Relaxed surfaces of Zr2CN (Fd-3m)

Miller indices refer to the conventional cell with roughly a = 9.3 Å. A slab's termination, or an adsorbate's site, needn't be the most stable one. Unless it was free, the lattice is the bulk crystal's, which may come from another functional.

A (100) slab (12 C, 12 N and 24 Zr atoms), relaxed in r2SCAN:
48
Lattice="6.5775 0 0 0 6.5775 0 0 0 26.6434" pbc="T T F"
C 3.3 0 7.507
C 6.566 0 7.507
N 3.302 3.289 7.535
N 6.565 3.289 7.535
Zr 1.644 1.642 7.599
Zr 4.933 1.636 7.626
Zr 1.644 4.935 7.599
Zr 4.933 4.942 7.626
C 1.644 1.642 9.806
N 4.933 1.641 9.78
C 1.644 4.936 9.806
N 4.933 4.937 9.78
Zr 0.023 0 9.852
Zr 3.266 0 9.852
Zr 0.021 3.289 9.859
Zr 3.268 3.289 9.859
Zr 1.644 1.657 12.145
Zr 1.644 4.92 12.145
N 0 0 12.172
N 3.289 0 12.172
Zr 4.933 1.657 12.169
C 3.29 3.289 12.177
C 6.577 3.289 12.177
Zr 4.933 4.921 12.169
Zr 3.302 0 14.498
Zr 6.565 0 14.498
N 1.644 1.645 14.471
C 4.933 1.645 14.466
Zr 3.301 3.289 14.474
Zr 6.565 3.289 14.474
N 1.644 4.933 14.471
C 4.933 4.932 14.466
C 0.003 0 16.837
C 3.286 0 16.837
Zr 1.644 1.622 16.791
Zr 4.933 1.624 16.785
Zr 1.644 4.956 16.791
Zr 4.933 4.954 16.785
N 0.004 3.289 16.863
N 3.285 3.289 16.863
Zr 0.002 0 19.044
Zr 3.287 0 19.044
Zr 0.009 3.289 19.017
Zr 3.28 3.289 19.017
C 1.644 1.656 19.136
N 4.933 1.657 19.108
C 1.644 4.922 19.136
N 4.933 4.92 19.108
